Relaxed structures: Zr2AgS4

One point defect at a time was put into Zr2AgS4: S vacancy; Zr vacancy. The perfect cell has 28 atoms. Its lattice was held, and the atoms relaxed.

Zr2AgS4 (I41/amd), relaxed in r2SCAN:
{"group": "I4_1/amd", "origin": 2, "cell": {"a": 7.583, "c": 10.724}, "sites": [["Ag", "4b", 0, 0.25, 0.375], ["S", "16h", 0, 0.017, 0.7589], ["Zr", "8c", 0, 0, 0]]}

Zr2AgS4 (I41/amd), relaxed in PBEsol:
{"group": "I4_1/amd", "origin": 2, "cell": {"a": 7.487, "c": 10.588}, "sites": [["Ag", "4b", 0, 0.25, 0.375], ["S", "16h", 0, 0.015, 0.7578], ["Zr", "8c", 0, 0, 0]]}

A neutral S vacancy in Zr2AgS4 (I41/amd), 28-atom cell, relaxed in r2SCAN:
27
Lattice="5.3619 0 5.3619 5.3619 0 -5.3619 0 10.7238 0" pbc="T T T"
Zr 4.021 9.28 -3.95
S 6.727 1.411 -1.509
Zr 6.625 4.057 -1.403
S 3.939 9.255 -1.423
S 4.053 4.065 -1.309
Zr 4.033 6.642 -1.329
S 6.614 6.629 -1.306
Zr 1.411 9.28 -1.341
Ag 5.385 0.001 0.023
S 9.395 1.144 1.139
S 6.551 4.07 1.189
S 1.234 9.408 1.234
Zr 1.271 1.249 1.271
Zr 3.959 4.057 1.263
S 4.056 6.629 1.252
Zr 6.624 6.655 1.262
S 3.853 1.411 1.365
S 1.372 3.862 1.372
S 9.239 6.742 1.406
S 6.792 9.247 1.43
Ag 7.984 2.585 2.623
Ag 3.775 9.087 3.775
Zr 3.926 1.404 3.926
S 3.875 3.918 3.875
S 6.768 6.742 3.878
S 6.5 1.144 4.033
Ag 5.323 5.331 5.323

A neutral S vacancy in Zr2AgS4 (I41/amd), 28-atom cell, relaxed in PBEsol:
27
Lattice="5.294 0 5.294 5.294 0 -5.294 0 10.588 0" pbc="T T T"
Zr 3.975 9.147 -3.894
S 6.625 1.394 -1.481
Zr 6.535 4.022 -1.385
S 3.906 9.154 -1.388
S 3.983 4.004 -1.311
Zr 3.987 6.561 -1.307
S 6.554 6.574 -1.306
Zr 1.4 9.147 -1.319
Ag 5.32 0.006 0.026
S 9.26 1.129 1.128
Zr 1.249 1.224 1.249
Zr 3.909 4.022 1.241
S 6.478 4.008 1.184
Zr 6.54 6.576 1.246
S 1.239 9.267 1.239
S 3.813 1.394 1.331
S 1.342 3.816 1.342
S 3.988 6.574 1.26
S 9.133 6.633 1.382
S 6.701 9.148 1.407
Ag 7.879 2.544 2.585
Ag 3.725 8.957 3.725
S 3.833 3.885 3.833
S 6.676 6.633 3.839
Zr 3.868 1.392 3.868
S 6.422 1.129 3.966
Ag 5.255 5.255 5.255

A neutral Zr vacancy in Zr2AgS4 (I41/amd), 28-atom cell, relaxed in r2SCAN:
{"group": "P2/m", "cell": {"a": 7.583, "b": 7.583, "c": 10.724, "beta": 90.0}, "sites": [["Ag", "2m", 0.2463, 0, 0.6225], ["Ag", "2n", 0.2591, 0.5, 0.8814], ["S", "2m", 0.0289, 0, 0.2566], ["S", "2m", 0.4835, 0, 0.2434], ["S", "2n", 0.0133, 0.5, 0.2589], ["S", "2n", 0.4794, 0.5, 0.262], ["S", "4o", 0.2499, 0.2717, 0.4911], ["S", "4o", 0.2585, 0.2319, 0.0123], ["Zr", "1d", 0.5, 0, 0], ["Zr", "1f", 0, 0.5, 0.5], ["Zr", "1h", 0.5, 0.5, 0.5], ["Zr", "4o", 0.243, 0.2434, 0.2372]]}

A neutral Zr vacancy in Zr2AgS4 (I41/amd), 28-atom cell, relaxed in PBEsol:
{"group": "P2/m", "cell": {"a": 7.487, "b": 7.487, "c": 10.588, "beta": 90.0}, "sites": [["Ag", "2m", 0.2458, 0, 0.6227], ["Ag", "2n", 0.2581, 0.5, 0.8821], ["S", "2m", 0.0264, 0, 0.2554], ["S", "2m", 0.4854, 0, 0.2447], ["S", "2n", 0.0109, 0.5, 0.2579], ["S", "2n", 0.4818, 0.5, 0.2605], ["S", "4o", 0.2499, 0.2692, 0.4915], ["S", "4o", 0.2561, 0.2317, 0.0108], ["Zr", "1d", 0.5, 0, 0], ["Zr", "1f", 0, 0.5, 0.5], ["Zr", "1h", 0.5, 0.5, 0.5], ["Zr", "4o", 0.2436, 0.2442, 0.2381]]}
